Relaxed surfaces of Zn3SeO6 (R-3)

Miller indices refer to the conventional cell with roughly a = 8.4 Å, c = 10.1 Å. A slab's termination, or an adsorbate's site, needn't be the most stable one. Unless it was free, the lattice is the bulk crystal's, which may come from another functional.

A (11-20) slab (60 O, 10 Se and 30 Zn atoms), relaxed in r2SCAN+rVV10 with the first 40 atoms held:
100
Lattice="5.9145 0 0 -0.0176 8.3581 0 0 0 34.7848" pbc="T T F"
Zn 5.614 7.046 13.314
O 0.266 2.638 13.473
O 3.336 6.869 13.516
Zn 2.543 5.04 13.837
O 0.442 5.208 13.986
O 3.341 0.939 14.068
Zn 4.405 2.576 14.58
Zn 1.5 1.603 14.747
O 2.565 3.24 15.259
O 5.446 7.329 15.341
Zn 3.345 7.497 15.49
O 2.552 5.668 15.81
O 5.639 1.541 15.854
Zn 0.274 5.491 16.013
O 1.728 0.128 16.243
O 4.671 4.174 16.205
Se 0 0 16.756
Se 2.948 4.179 16.756
O 1.226 4.185 17.307
O 4.169 8.23 17.269
Zn 5.623 2.867 17.499
O 3.345 2.69 17.702
O 0.258 6.817 17.658
Zn 2.552 0.861 18.022
O 0.451 1.029 18.171
O 3.332 5.118 18.253
Zn 4.396 6.755 18.765
Zn 1.492 5.782 18.932
O 2.556 7.419 19.444
O 5.455 3.15 19.526
Zn 3.354 3.318 19.675
O 2.561 1.489 19.996
O 5.631 5.72 20.039
Zn 0.283 1.312 20.198
O 1.719 4.307 20.428
O 4.662 8.353 20.39
Se 2.957 0 20.941
Se -0.009 4.179 20.941
O 1.235 0.005 21.493
O 4.178 4.051 21.454
O 5.382 7.076 6.973
O 2.484 5.483 7.296
O 5.506 1.276 7.375
Zn 3.39 7.183 7.413
Zn 0.359 5.442 7.683
O 4.596 4.184 7.809
O 1.76 8.262 7.818
Se 0.037 8.257 8.23
Se 2.98 4.228 8.44
O 1.28 3.792 8.46
Zn 5.517 2.619 8.823
O 4.188 8.108 8.982
O 3.38 2.685 9.294
O 0.291 6.663 9.301
Zn 2.554 0.84 9.516
O 0.515 0.963 9.713
O 3.153 5.158 9.863
Zn 4.446 6.784 10.434
Zn 1.44 5.932 10.728
O 5.464 3.168 11.121
O 2.604 7.412 11.105
Zn 3.37 3.246 11.344
O 2.564 1.474 11.583
Zn 0.312 1.313 11.719
O 5.575 5.72 11.705
O 4.698 0.021 12.046
O 1.71 4.324 12.032
Se 2.968 0.009 12.572
Se 5.898 4.153 12.568
O 1.239 0.014 13.091
O 4.163 4.025 13.085
Zn 5.629 7.041 21.695
O 0.275 2.645 21.822
O 3.338 6.865 21.905
Zn 2.538 5.018 22.256
O 3.334 0.942 22.437
O 0.432 5.189 22.363
Zn 4.394 2.58 22.923
Zn 1.551 1.671 23.094
O 2.629 3.245 23.677
O 5.535 7.291 23.732
Zn 3.312 7.486 23.838
O 5.716 1.582 24.087
O 2.461 5.677 24.23
Zn 0.283 5.476 24.42
O 1.725 0.114 24.703
O 4.63 4.273 24.72
Se 5.906 0.104 25.063
Se 2.9 4.185 25.256
O 4.178 0.046 25.419
O 1.168 4.091 25.683
Zn 5.483 2.822 25.82
O 3.393 2.73 26.187
O 0.093 6.846 26.165
Zn 2.463 1.045 26.508
O 0.339 1.119 26.507
O 3.2 5.285 26.67
Zn 4.257 7.01 26.943
Zn 1.728 6.502 26.994
O 2.773 7.9 27.708
